Relaxed structures: Ag2CdSiS4

In Ag2CdSiS4, one Cd atom in 4 was replaced by Sb, Hg or Bi. All runs used one cell of 32 atoms, in which the atoms and the lattice relaxed.

Sb substituting for Cd in Ag2CdSiS4 (Pmn21), 1 in 4, spin-polarized, relaxed in HSE06:
32
Lattice="0 6.9784 6.6834 0 -6.8608 6.562 7.9857 -0.0588 -6.6227" pbc="T T T"
Ag 5.919 1.142 -3.413
S 5.414 -1.174 -2.403
Ag 1.908 -1.293 -0.007
Ag 6.048 -1.234 0.079
Cd 4.049 2.467 0.125
S 6.22 -5.7 0.628
S 1.765 1.22 0.688
S 6.224 1.206 0.799
S 3.994 -2.222 1.266
S 3.992 4.698 1.327
Ag 2.066 1.201 3.209
Ag 6.006 1.321 3.334
Si 4.154 -2.255 3.393
Si 3.831 4.664 3.454
Sb 0 -1.916 3.912
S 5.917 -1.227 4.04
S 4.037 -4.253 4.122
S 2.069 5.693 4.101
S 2.572 -1.115 4.219
S 3.949 2.667 4.182
S 0 -4.355 4.526
S 0 2.015 4.546
Ag 6.078 -1.235 6.615
Si 0 -4.557 6.704
Ag 1.938 -1.175 6.702
Si 0 2.273 6.682
Cd 3.937 2.526 6.748
S 1.761 1.265 7.421
S 0 4.22 7.431
S 0 -2.618 7.528
Ag 1.98 1.38 9.957
Cd 0 -2.548 10.104

Sb substituting for Cd in Ag2CdSiS4 (Pmn21), 1 in 4, spin-polarized, relaxed in PBEsol:
32
Lattice="0 6.7597 6.521 0 -6.7316 6.4921 7.8996 -0.014 -6.5065" pbc="T T T"
Ag 5.877 1.217 -3.43
S 5.304 -1 -2.364
Ag 6.13 -1.25 -0.035
Ag 1.919 -1.375 0.051
Cd 4.011 2.385 0.087
S 6.125 -5.635 0.622
S 1.775 1.111 0.637
S 6.131 1.118 0.819
S 4.042 -2.111 1.19
Ag 2.022 1.231 3.076
Si 4.138 -2.194 3.327
Ag 5.995 1.259 3.3
Si 3.761 4.552 3.342
Sb 0 -1.733 3.95
S 3.974 -4.201 4.035
S 3.926 2.544 4.049
S 5.892 -1.183 4.053
S 2.596 -0.986 4.142
S 2.008 5.563 4.067
S 0 -4.251 4.419
S 0 1.847 4.464
Ag 1.769 -1.236 6.471
Si 0 -4.536 6.587
Ag 5.981 -1.361 6.557
Si 0 2.151 6.611
Cd 3.889 2.399 6.593
S 1.769 1.133 7.325
S 0 4.094 7.412
S 0 -2.62 7.489
S 3.857 -2.097 7.696
Ag 1.905 1.273 9.807
Cd 0 -2.582 10.022

Sb substituting for Cd in Ag2CdSiS4 (Pmn21), 1 in 4, spin-polarized, relaxed in r2SCAN:
32
Lattice="0 6.917 6.6427 0 -6.8309 6.5538 7.953 -0.043 -6.5983" pbc="T T T"
Ag 5.892 1.185 -3.465
S 5.354 -1.089 -2.386
Ag 1.905 -1.339 0
Ag 6.091 -1.265 0.037
Cd 4.044 2.44 0.122
S 6.187 -5.698 0.6
S 1.766 1.176 0.645
S 6.191 1.16 0.817
S 4.004 -2.187 1.254
S 3.949 4.687 1.299
Ag 2.061 1.228 3.133
Ag 6.001 1.315 3.34
Si 4.151 -2.226 3.382
Si 3.802 4.648 3.427
Sb 0 -1.815 3.942
S 5.918 -1.208 4.044
S 4.021 -4.225 4.109
S 2.035 5.666 4.088
S 2.599 -1.045 4.212
S 3.933 2.649 4.154
S 0 -4.294 4.496
S 0 1.935 4.542
Ag 6.048 -1.296 6.598
Ag 1.862 -1.222 6.635
Si 0 -4.56 6.669
Si 0 2.213 6.681
Cd 3.909 2.483 6.72
S 1.762 1.203 7.415
S 0 4.159 7.44
S 0 -2.649 7.557
Ag 1.952 1.358 9.939
Cd 0 -2.59 10.125

Hg substituting for Cd in Ag2CdSiS4 (Pmn21), 1 in 4, relaxed in HSE06:
32
Lattice="0 7.0779 6.6141 0 -7.0822 6.6186 7.6966 0.0021 -6.6163" pbc="T T T"
Ag 5.71 1.206 -3.289
S 5.578 -1.242 -2.508
Ag 1.878 -1.198 0.015
Ag 5.828 -1.207 0.025
Cd 3.85 2.569 0.118
S 5.963 -5.831 0.797
S 1.734 1.249 0.795
S 5.965 1.248 0.793
S 3.845 -2.276 1.293
S 3.851 4.804 1.291
Ag 1.986 1.203 3.327
Ag 5.704 1.205 3.325
Hg 0 -2.587 3.409
Si 3.847 -2.311 3.422
Si 3.85 4.769 3.42
S 2.119 -1.245 4.108
S 5.58 -1.248 4.099
S 2.116 5.832 4.097
S 3.849 -4.298 4.18
S 3.848 2.782 4.178
S 0 -4.824 4.603
S 0 2.27 4.596
Ag 1.869 -1.209 6.641
Ag 5.818 -1.2 6.631
Si 0 -4.77 6.735
Si 0 2.306 6.725
Cd 3.847 2.567 6.734
S 1.732 1.246 7.409
S 0 -2.783 7.487
S 0 4.305 7.459
Ag 1.992 1.203 9.942
Cd 0 -2.574 10.044

Hg substituting for Cd in Ag2CdSiS4 (Pmn21), 1 in 4, relaxed in PBEsol:
32
Lattice="0 6.9063 6.5428 0 -6.9093 6.546 7.6194 0.0015 -6.5444" pbc="T T T"
Ag 5.644 1.212 -3.27
S 5.536 -1.161 -2.454
Ag 1.86 -1.201 -0.007
Ag 5.766 -1.211 0.007
Cd 3.81 2.492 0.125
S 5.886 -5.737 0.816
S 1.733 1.171 0.814
S 5.888 1.171 0.808
S 3.805 -2.183 1.255
S 3.814 4.725 1.253
Ag 1.975 1.211 3.275
Ag 5.648 1.207 3.269
Hg 0 -2.51 3.373
Si 3.808 -2.238 3.391
Si 3.811 4.67 3.39
S 3.805 -4.236 4.141
S 2.083 -1.162 4.091
S 5.544 -1.172 4.077
S 3.814 2.672 4.139
S 2.075 5.736 4.075
S 0 -4.751 4.529
S 0 2.172 4.517
Ag 5.759 -1.203 6.537
Ag 1.853 -1.212 6.551
Si 0 -4.67 6.667
Si 0 2.236 6.654
Cd 3.81 2.491 6.669
S 0 -2.669 7.407
S 1.731 1.17 7.352
S 0 4.248 7.373
Ag 1.972 1.205 9.814
Cd 0 -2.502 9.938

Hg substituting for Cd in Ag2CdSiS4 (Pmn21), 1 in 4, relaxed in r2SCAN:
32
Lattice="0 7.0418 6.6124 0 -7.0457 6.6166 7.651 0.002 -6.6145" pbc="T T T"
Ag 5.651 1.217 -3.301
S 5.549 -1.206 -2.499
Ag 1.855 -1.207 -0.002
Ag 5.809 -1.219 0.01
Cd 3.826 2.557 0.127
S 5.919 -5.828 0.806
S 1.732 1.216 0.804
S 5.922 1.216 0.798
S 3.822 -2.247 1.295
S 3.829 4.797 1.293
Ag 2 1.215 3.314
Ag 5.652 1.217 3.308
Hg 0 -2.581 3.408
Si 3.825 -2.28 3.425
Si 3.826 4.763 3.422
S 2.102 -1.208 4.116
S 5.558 -1.214 4.102
S 2.093 5.829 4.1
S 3.824 -4.266 4.191
S 3.827 2.778 4.189
S 0 -4.825 4.606
S 0 2.235 4.591
Ag 1.842 -1.221 6.624
Ag 5.796 -1.209 6.613
Si 0 -4.764 6.737
Si 0 2.277 6.721
Cd 3.825 2.555 6.742
S 1.729 1.214 7.412
S 0 -2.776 7.494
S 0 4.279 7.452
Ag 1.999 1.215 9.922
Cd 0 -2.567 10.048

Bi substituting for Cd in Ag2CdSiS4 (Pmn21), 1 in 4, spin-polarized, relaxed in HSE06:
32
Lattice="0 7.041 6.7019 0 -6.9966 6.6561 7.8218 -0.0222 -6.679" pbc="T T T"
Ag 5.712 1.175 -3.33
S 5.473 -1.207 -2.399
Ag 2.028 -1.121 -0.052
Ag 5.913 -1.263 0.132
Cd 3.916 2.517 0.141
S 6.055 -5.779 0.822
S 1.766 1.24 0.845
S 6.081 1.237 0.836
S 3.859 -2.283 1.355
S 3.963 4.736 1.378
Bi 0 -2.017 3.008
Ag 2.11 1.197 3.349
Ag 5.966 1.276 3.404
Si 3.983 -2.303 3.491
Si 3.839 4.716 3.514
S 5.75 -1.265 4.09
S 2.072 5.754 4.113
S 3.893 -4.292 4.237
S 2.348 -1.185 4.28
S 3.929 2.727 4.259
S 0 2.032 4.588
S 0 -4.62 4.71
Ag 5.794 -1.098 6.627
Si 0 2.214 6.708
Si 0 -4.73 6.799
Ag 1.909 -1.24 6.811
Cd 3.906 2.54 6.82
S 0 4.311 7.124
S 1.741 1.26 7.516
S 0 -2.752 7.617
Ag 1.856 1.298 10.083
Cd 0 -2.665 10.181

Bi substituting for Cd in Ag2CdSiS4 (Pmn21), 1 in 4, spin-polarized, relaxed in PBEsol:
32
Lattice="0 6.8637 6.634 0 -6.7944 6.561 7.7536 -0.0347 -6.5975" pbc="T T T"
Ag 5.669 1.157 -3.311
S 5.444 -1.149 -2.339
Ag 2.018 -1.132 -0.031
Ag 5.862 -1.252 0.103
Cd 3.893 2.434 0.139
S 5.985 -5.654 0.813
S 1.769 1.175 0.849
S 6.011 1.16 0.867
S 3.845 -2.185 1.311
S 3.908 4.644 1.347
Bi 0 -1.931 2.933
Ag 2.085 1.192 3.287
Ag 5.949 1.282 3.357
Si 3.951 -2.225 3.456
Si 3.802 4.604 3.492
S 5.712 -1.172 4.076
S 2.041 5.657 4.113
S 3.846 -4.234 4.167
S 3.908 2.595 4.204
S 2.31 -1.114 4.258
S 0 1.908 4.502
S 0 -4.416 4.606
Ag 5.736 -1.097 6.566
Si 0 2.135 6.624
Si 0 -4.58 6.713
Ag 1.892 -1.217 6.701
Cd 3.861 2.469 6.737
S 0 4.246 6.969
S 0 -2.603 7.542
S 1.743 1.195 7.464
Ag 1.804 1.316 9.954
Cd 0 -2.57 10.087

Bi substituting for Cd in Ag2CdSiS4 (Pmn21), 1 in 4, spin-polarized, relaxed in r2SCAN:
32
Lattice="0 7.0195 6.7193 0 -6.9486 6.6454 7.752 -0.0355 -6.6824" pbc="T T T"
Ag 5.617 1.185 -3.354
S 5.44 -1.176 -2.381
Ag 2.012 -1.111 -0.075
Ag 5.862 -1.276 0.123
Cd 3.891 2.51 0.154
S 5.992 -5.766 0.815
S 1.76 1.218 0.852
S 6.017 1.2 0.858
S 3.805 -2.258 1.362
S 3.947 4.726 1.399
Bi 0 -1.963 2.948
Ag 2.136 1.221 3.328
Ag 5.95 1.283 3.403
Si 3.936 -2.271 3.497
Si 3.816 4.713 3.534
S 5.709 -1.234 4.087
S 2.043 5.75 4.124
S 3.837 -4.261 4.243
S 2.312 -1.141 4.302
S 3.915 2.723 4.28
S 0 1.953 4.589
S 0 -4.535 4.712
Ag 5.74 -1.076 6.607
Si 0 2.183 6.706
Si 0 -4.686 6.8
Ag 1.89 -1.241 6.805
Cd 3.861 2.545 6.836
S 0 4.285 7.071
S 1.735 1.235 7.54
S 0 -2.722 7.649
Ag 1.802 1.319 10.086
Cd 0 -2.678 10.216
